Relaxed structures from a DFT study of C on Si's site at the Lomer edge dislocation in Si (Fd-3m)

They can include metastable forms and reference structures, such as a clean host or a free molecule. Learned potentials proposed many of the starting structures, and made any amorphous part.

The defect in the dipole's cell (CSi559, charge -1, net moment 1 μB), relaxed in r2SCAN:
560
Lattice="19.118 -19.3038 -1.9265 19.1181 19.3038 1.9234 0 0 15.3992" pbc="T T T"
Si 19.194 -17.246 -0.001
Si 21.212 -15.865 -0.003
Si 17.38 -15.842 -0.002
Si 15.882 -11.683 0.002
Si 19.62 -11.739 -0.001
Si 23.468 -11.73 -0.003
Si 14.001 -10.353 0.036
Si 25.449 -10.363 -0.004
Si 10.192 -10.295 -0.006
Si 17.773 -10.32 0
Si 21.548 -10.344 -0.003
Si 8.277 -6.474 0
Si 12.117 -6.472 0
Si 15.824 -6.317 -0.001
Si 19.534 -6.194 -0.004
Si 23.398 -6.161 -0.005
Si 27.349 -6.026 -0.004
Si 31.27 -6.024 -0.003
Si 10.197 -5.238 -0.001
Si 6.494 -5.024 0
Si 13.9 -5.022 -0.001
Si 17.578 -4.82 -0.003
Si 21.397 -4.802 -0.004
Si 25.29 -4.729 -0.005
Si 33.332 -4.728 -0.004
Si 29.309 -4.557 -0.004
Si 9.008 -1.243 -0.002
Si 11.391 -1.241 -0.001
Si 5.412 -0.765 0
Si 14.985 -0.763 -0.002
Si 1.54 -0.708 0
Si 18.849 -0.711 -0.002
Si 22.719 -0.667 -0.002
Si 35.898 -0.659 -0.002
Si 26.674 -0.496 0.019
Si 31.94 -0.493 0.019
Si 12.065 -11.636 0.053
Si 18.85 -18.594 1.923
Si 17.525 -14.483 1.923
Si 21.373 -14.492 1.922
Si 19.497 -13.108 1.922
Si 23.384 -13.133 1.921
Si 15.754 -12.99 1.923
Si 10.195 -9.019 1.924
Si 14.041 -9.021 1.923
Si 17.783 -8.982 1.922
Si 21.553 -8.952 1.921
Si 25.45 -8.927 1.921
Si 29.311 -8.918 1.921
Si 8.266 -7.751 1.924
Si 12.123 -7.749 1.923
Si 15.887 -7.631 1.923
Si 19.629 -7.561 1.921
Si 23.472 -7.563 1.921
Si 27.376 -7.474 1.921
Si 10.198 -3.991 1.924
Si 6.587 -3.721 1.924
Si 13.811 -3.719 1.923
Si 17.391 -3.463 1.922
Si 21.215 -3.433 1.92
Si 25.161 -3.333 1.919
Si 33.458 -3.33 1.92
Si 29.307 -3.097 1.923
Si 8.51 -2.476 1.923
Si 11.887 -2.476 1.924
Si 4.989 -2.099 1.924
Si 15.41 -2.097 1.923
Si 19.202 -2.056 1.922
Si 23.058 -2.02 1.921
Si 35.568 -2.016 1.921
Si 27.055 -1.882 1.921
Si 31.562 -1.881 1.921
Si 7.942 1.898 1.924
Si 12.451 1.899 1.924
Si 3.937 2.024 1.925
Si 16.447 2.029 1.924
Si 20.302 2.058 1.925
Si 24.096 2.099 1.925
Si 34.515 2.102 1.923
Si 10.198 3.115 1.924
Si 6.045 3.345 1.923
Si 14.346 3.347 1.924
Si 18.292 3.439 1.924
Si 22.117 3.459 1.924
Si 25.688 3.725 1.933
Si 32.924 3.727 1.933
Si 8.257 7.49 1.923
Si 12.13 7.491 1.924
Si 16.036 7.576 1.924
Si 19.883 7.565 1.925
Si 23.62 7.619 1.926
Si 10.195 8.935 1.923
Si 14.057 8.942 1.924
Si 17.956 8.961 1.924
Si 21.73 8.983 1.925
Si 23.688 12.985 1.923
Si 16.106 13.147 1.923
Si 19.976 13.111 1.923
Si 18.112 14.502 1.922
Si 21.933 14.481 1.923
Si 27.656 2.567 1.98
Si 30.957 2.567 1.98
Si 27.438 7.667 1.976
Si 25.502 8.949 1.961
Si 29.306 4.154 2.21
Si 19.195 -17.247 3.847
Si 21.212 -15.865 3.847
Si 17.381 -15.843 3.848
Si 15.882 -11.683 3.844
Si 19.62 -11.739 3.845
Si 23.468 -11.73 3.846
Si 12.066 -11.636 3.792
Si 14.001 -10.352 3.812
Si 25.449 -10.364 3.846
Si 17.773 -10.32 3.845
Si 21.548 -10.345 3.845
Si 8.277 -6.474 3.848
Si 12.117 -6.472 3.847
Si 15.824 -6.316 3.847
Si 19.534 -6.194 3.846
Si 23.399 -6.161 3.846
Si 27.348 -6.028 3.846
Si 31.27 -6.026 3.847
Si 10.197 -5.238 3.849
Si 6.494 -5.024 3.848
Si 13.9 -5.022 3.847
Si 17.579 -4.82 3.847
Si 21.397 -4.802 3.846
Si 25.29 -4.729 3.846
Si 33.331 -4.728 3.847
Si 29.309 -4.562 3.846
Si 9.008 -1.243 3.849
Si 11.391 -1.241 3.85
Si 5.413 -0.765 3.849
Si 14.984 -0.764 3.848
Si 1.542 -0.71 3.849
Si 18.847 -0.713 3.847
Si 22.714 -0.673 3.847
Si 35.904 -0.665 3.846
Si 26.649 -0.543 3.846
Si 31.964 -0.539 3.846
Si 7.549 0.546 3.849
Si 12.848 0.55 3.849
Si 3.605 0.669 3.849
Si 16.788 0.677 3.848
Si 20.653 0.713 3.848
Si 24.517 0.766 3.848
Si 34.096 0.767 3.846
Si 28.112 1.239 3.846
Si 30.499 1.241 3.847
Si 10.196 4.579 3.848
Si 6.165 4.745 3.848
Si 14.224 4.746 3.849
Si 18.129 4.811 3.849
Si 21.974 4.818 3.849
Si 25.703 5.036 3.846
Si 32.915 5.039 3.846
C 29.309 5.218 3.848
Si 8.231 6.042 3.848
Si 12.161 6.044 3.848
Si 16.121 6.174 3.849
Si 20.004 6.196 3.848
Si 23.745 6.311 3.848
Si 27.682 6.272 3.846
Si 30.935 6.274 3.846
Si 21.724 10.321 3.847
Si 25.467 10.281 3.848
Si 14.054 10.378 3.848
Si 17.953 10.353 3.848
Si 16.034 11.743 3.848
Si 19.879 11.743 3.848
Si 23.621 11.671 3.847
Si 12.129 11.831 3.848
Si 22.122 15.839 3.848
Si 18.291 15.872 3.848
Si 20.312 17.249 3.847
Si 29.307 4.152 5.485
Si 14.021 -9.052 5.746
Si 27.656 2.566 5.713
Si 30.957 2.567 5.715
Si 27.437 7.667 5.717
Si 25.502 8.95 5.736
Si 18.849 -18.592 5.773
Si 17.575 -14.484 5.771
Si 21.394 -14.493 5.772
Si 19.529 -13.105 5.771
Si 23.397 -13.132 5.771
Si 15.82 -12.993 5.77
Si 10.195 -9.013 5.775
Si 17.778 -8.985 5.77
Si 21.551 -8.953 5.77
Si 25.449 -8.927 5.771
Si 29.311 -8.918 5.771
Si 8.264 -7.752 5.771
Si 12.125 -7.751 5.77
Si 15.869 -7.651 5.759
Si 19.625 -7.563 5.77
Si 23.471 -7.564 5.771
Si 27.376 -7.474 5.771
Si 10.198 -3.993 5.774
Si 6.587 -3.722 5.773
Si 13.811 -3.72 5.773
Si 17.392 -3.463 5.772
Si 21.215 -3.433 5.772
Si 25.161 -3.332 5.772
Si 33.458 -3.33 5.773
Si 29.307 -3.097 5.77
Si 8.509 -2.478 5.773
Si 11.887 -2.477 5.774
Si 4.989 -2.1 5.774
Si 15.41 -2.098 5.772
Si 19.202 -2.056 5.773
Si 23.058 -2.02 5.772
Si 35.568 -2.016 5.772
Si 27.055 -1.882 5.771
Si 31.562 -1.88 5.771
Si 7.942 1.897 5.774
Si 12.451 1.899 5.774
Si 3.937 2.024 5.773
Si 16.447 2.029 5.772
Si 20.301 2.057 5.771
Si 24.097 2.1 5.77
Si 34.515 2.102 5.768
Si 10.199 3.115 5.774
Si 6.045 3.345 5.773
Si 14.346 3.347 5.774
Si 18.292 3.439 5.774
Si 22.116 3.459 5.774
Si 25.689 3.726 5.761
Si 32.923 3.728 5.76
Si 8.257 7.489 5.773
Si 12.13 7.49 5.773
Si 16.036 7.576 5.773
Si 19.883 7.565 5.771
Si 23.62 7.619 5.768
Si 10.195 8.934 5.773
Si 14.057 8.941 5.773
Si 17.957 8.96 5.772
Si 21.73 8.983 5.77
Si 29.31 9.008 5.777
Si 23.688 12.985 5.771
Si 16.106 13.146 5.773
Si 19.976 13.111 5.773
Si 18.112 14.501 5.773
Si 21.933 14.481 5.773
Si 29.309 5.221 7.577
Si 19.199 -17.247 7.697
Si 21.217 -15.865 7.697
Si 17.389 -15.839 7.697
Si 15.892 -11.68 7.696
Si 19.629 -11.737 7.697
Si 23.472 -11.729 7.696
Si 12.116 -11.566 7.696
Si 25.451 -10.362 7.697
Si 10.192 -10.292 7.7
Si 14.04 -10.304 7.694
Si 17.781 -10.319 7.696
Si 21.554 -10.342 7.697
Si 8.274 -6.477 7.697
Si 12.12 -6.476 7.696
Si 15.817 -6.328 7.687
Si 19.533 -6.196 7.696
Si 23.398 -6.161 7.696
Si 27.349 -6.026 7.696
Si 31.27 -6.024 7.697
Si 10.197 -5.244 7.697
Si 6.494 -5.026 7.697
Si 13.9 -5.024 7.697
Si 17.573 -4.829 7.691
Si 21.395 -4.803 7.696
Si 25.289 -4.73 7.696
Si 33.332 -4.728 7.697
Si 29.309 -4.558 7.696
Si 9.008 -1.245 7.699
Si 11.391 -1.243 7.7
Si 5.412 -0.766 7.699
Si 14.985 -0.764 7.697
Si 1.542 -0.711 7.7
Si 18.848 -0.714 7.698
Si 22.719 -0.667 7.695
Si 35.899 -0.659 7.695
Si 26.674 -0.497 7.674
Si 31.94 -0.493 7.674
Si 7.549 0.545 7.699
Si 12.848 0.549 7.699
Si 3.605 0.669 7.698
Si 16.788 0.677 7.698
Si 20.654 0.714 7.698
Si 24.522 0.776 7.695
Si 34.091 0.778 7.694
Si 28.12 1.32 7.655
Si 30.492 1.322 7.657
Si 10.196 4.578 7.698
Si 6.172 4.744 7.698
Si 14.217 4.746 7.699
Si 18.107 4.81 7.698
Si 21.923 4.817 7.697
Si 25.61 5.028 7.689
Si 33.007 5.029 7.688
Si 8.235 6.042 7.698
Si 12.157 6.044 7.699
Si 16.108 6.175 7.699
Si 19.972 6.199 7.698
Si 23.678 6.309 7.695
Si 27.402 6.468 7.689
Si 31.215 6.47 7.688
Si 25.486 10.25 7.67
Si 21.729 10.318 7.695
Si 14.055 10.378 7.698
Si 17.955 10.352 7.698
Si 16.036 11.742 7.698
Si 19.882 11.742 7.697
Si 23.638 11.651 7.683
Si 12.129 11.831 7.698
Si 22.121 15.84 7.698
Si 18.291 15.872 7.699
Si 20.312 17.249 7.698
Si 18.851 -18.593 9.621
Si 17.579 -14.483 9.622
Si 21.397 -14.493 9.622
Si 19.532 -13.105 9.622
Si 23.399 -13.132 9.621
Si 15.826 -12.99 9.623
Si 10.195 -9.012 9.624
Si 14.045 -9.019 9.623
Si 17.783 -8.984 9.623
Si 21.556 -8.95 9.623
Si 25.451 -8.925 9.622
Si 29.31 -8.916 9.622
Si 8.262 -7.75 9.624
Si 12.127 -7.748 9.623
Si 15.888 -7.629 9.623
Si 19.629 -7.562 9.622
Si 23.475 -7.559 9.623
Si 27.377 -7.471 9.622
Si 10.198 -3.998 9.624
Si 6.586 -3.725 9.623
Si 13.812 -3.722 9.623
Si 17.387 -3.473 9.621
Si 21.216 -3.432 9.62
Si 25.169 -3.317 9.613
Si 33.45 -3.315 9.614
Si 29.307 -3.085 9.617
Si 8.51 -2.482 9.623
Si 11.886 -2.481 9.624
Si 4.988 -2.102 9.624
Si 15.41 -2.1 9.622
Si 19.198 -2.062 9.622
Si 23.059 -2.016 9.62
Si 35.567 -2.012 9.62
Si 27.064 -1.855 9.608
Si 31.553 -1.854 9.608
Si 7.943 1.897 9.623
Si 12.45 1.898 9.623
Si 3.94 2.023 9.623
Si 16.445 2.027 9.623
Si 20.298 2.057 9.622
Si 24.095 2.107 9.621
Si 34.517 2.109 9.62
Si 27.62 2.5 9.614
Si 30.994 2.5 9.615
Si 10.198 3.114 9.623
Si 6.047 3.345 9.623
Si 14.344 3.347 9.624
Si 18.287 3.44 9.623
Si 22.108 3.462 9.623
Si 25.692 3.732 9.618
Si 32.921 3.734 9.618
Si 29.307 4.012 9.567
Si 8.258 7.49 9.623
Si 12.129 7.491 9.624
Si 16.032 7.577 9.624
Si 19.874 7.567 9.623
Si 23.611 7.622 9.62
Si 27.387 7.737 9.619
Si 10.195 8.935 9.624
Si 14.055 8.943 9.624
Si 17.951 8.963 9.624
Si 21.722 8.985 9.621
Si 25.463 8.998 9.619
Si 23.695 12.974 9.612
Si 16.107 13.146 9.624
Si 19.977 13.109 9.622
Si 18.113 14.5 9.623
Si 21.939 14.473 9.617
Si 19.199 -17.248 11.547
Si 21.217 -15.865 11.546
Si 17.389 -15.84 11.546
Si 15.891 -11.681 11.55
Si 19.628 -11.738 11.547
Si 23.472 -11.729 11.546
Si 12.116 -11.567 11.549
Si 25.451 -10.362 11.546
Si 10.192 -10.292 11.548
Si 17.781 -10.319 11.548
Si 21.553 -10.343 11.546
Si 19.534 -6.195 11.547
Si 23.404 -6.151 11.546
Si 27.35 -6.02 11.546
Si 31.268 -6.018 11.547
Si 6.493 -5.025 11.55
Si 13.901 -5.023 11.549
Si 21.397 -4.8 11.546
Si 25.298 -4.712 11.546
Si 33.324 -4.711 11.547
Si 29.309 -4.548 11.546
Si 9.008 -1.245 11.547
Si 11.391 -1.243 11.548
Si 5.413 -0.767 11.549
Si 14.985 -0.765 11.547
Si 1.543 -0.712 11.547
Si 18.846 -0.715 11.545
Si 22.718 -0.667 11.546
Si 35.9 -0.658 11.545
Si 26.661 -0.524 11.546
Si 31.952 -0.52 11.546
Si 7.55 0.544 11.548
Si 12.848 0.548 11.548
Si 3.606 0.668 11.548
Si 16.787 0.676 11.548
Si 20.652 0.713 11.546
Si 24.521 0.776 11.547
Si 34.093 0.778 11.545
Si 28.116 1.269 11.546
Si 30.496 1.271 11.547
Si 10.196 4.578 11.548
Si 6.173 4.744 11.548
Si 14.216 4.745 11.549
Si 18.105 4.81 11.548
Si 21.919 4.818 11.548
Si 25.601 5.028 11.546
Si 33.015 5.03 11.546
Si 29.308 5.226 11.547
Si 8.235 6.042 11.548
Si 12.157 6.044 11.548
Si 16.106 6.175 11.549
Si 19.968 6.2 11.548
Si 23.672 6.312 11.547
Si 27.394 6.466 11.546
Si 31.222 6.467 11.546
Si 21.724 10.32 11.548
Si 25.462 10.283 11.548
Si 14.053 10.38 11.549
Si 19.878 11.743 11.548
Si 23.62 11.673 11.547
Si 12.128 11.834 11.549
Si 22.126 15.829 11.547
Si 18.29 15.873 11.547
Si 20.316 17.243 11.547
Si 14.04 -10.304 11.552
Si 8.274 -6.477 11.551
Si 12.12 -6.475 11.55
Si 15.818 -6.328 11.559
Si 10.197 -5.244 11.551
Si 17.574 -4.828 11.552
Si 17.95 10.355 11.55
Si 16.032 11.746 11.551
Si 18.848 -18.591 13.473
Si 17.575 -14.485 13.472
Si 21.394 -14.494 13.472
Si 19.528 -13.106 13.472
Si 23.397 -13.133 13.471
Si 15.82 -12.994 13.475
Si 14.021 -9.053 13.501
Si 10.195 -9.012 13.472
Si 17.778 -8.985 13.475
Si 21.552 -8.951 13.47
Si 25.45 -8.925 13.47
Si 29.311 -8.916 13.47
Si 8.263 -7.752 13.477
Si 12.126 -7.751 13.476
Si 15.869 -7.652 13.487
Si 19.625 -7.562 13.472
Si 23.472 -7.56 13.469
Si 27.377 -7.471 13.47
Si 10.198 -3.992 13.473
Si 6.587 -3.722 13.474
Si 13.811 -3.72 13.474
Si 17.393 -3.462 13.472
Si 21.218 -3.43 13.471
Si 25.17 -3.316 13.478
Si 33.449 -3.314 13.479
Si 29.307 -3.085 13.475
Si 8.509 -2.477 13.473
Si 11.887 -2.477 13.474
Si 4.988 -2.1 13.474
Si 15.41 -2.098 13.473
Si 19.203 -2.055 13.472
Si 23.06 -2.015 13.472
Si 35.565 -2.011 13.472
Si 27.064 -1.854 13.484
Si 31.552 -1.854 13.484
Si 7.943 1.897 13.473
Si 12.45 1.898 13.473
Si 3.94 2.023 13.473
Si 16.444 2.027 13.472
Si 20.297 2.056 13.472
Si 24.095 2.107 13.473
Si 34.517 2.109 13.471
Si 27.619 2.499 13.478
Si 30.995 2.5 13.479
Si 10.199 3.114 13.473
Si 6.047 3.345 13.472
Si 14.344 3.347 13.474
Si 18.287 3.439 13.473
Si 22.108 3.461 13.472
Si 25.691 3.732 13.475
Si 32.921 3.734 13.474
Si 29.307 4.012 13.527
Si 8.258 7.49 13.473
Si 12.129 7.491 13.473
Si 16.032 7.576 13.474
Si 19.874 7.567 13.474
Si 23.611 7.621 13.474
Si 27.387 7.737 13.473
Si 10.195 8.935 13.473
Si 14.055 8.943 13.474
Si 17.951 8.962 13.474
Si 21.722 8.984 13.473
Si 25.463 8.998 13.477
Si 23.694 12.974 13.483
Si 19.975 13.11 13.474
Si 16.101 13.156 13.474
Si 18.111 14.503 13.473
Si 21.938 14.474 13.478
Si 7.549 0.546 15.398
Si 12.848 0.55 15.398
Si 3.604 0.67 15.399
Si 16.789 0.678 15.398
Si 20.655 0.716 15.398
Si 24.522 0.776 15.399
Si 34.091 0.778 15.397
Si 28.121 1.321 15.437
Si 30.492 1.322 15.438
Si 10.196 4.578 15.398
Si 6.172 4.744 15.398
Si 14.217 4.745 15.399
Si 18.108 4.809 15.398
Si 21.923 4.816 15.398
Si 25.61 5.027 15.405
Si 33.007 5.028 15.405
Si 8.235 6.042 15.398
Si 12.157 6.044 15.398
Si 16.108 6.174 15.399
Si 19.972 6.198 15.399
Si 23.678 6.308 15.399
Si 27.401 6.469 15.403
Si 31.215 6.469 15.403
Si 25.486 10.249 15.426
Si 21.729 10.318 15.4
Si 14.054 10.379 15.398
Si 17.954 10.354 15.398
Si 16.034 11.745 15.396
Si 19.882 11.742 15.398
Si 23.639 11.651 15.411
Si 12.129 11.834 15.397
Si 22.12 15.84 15.398
Si 18.288 15.875 15.398
Si 20.311 17.25 15.397
Si 29.308 5.222 15.517
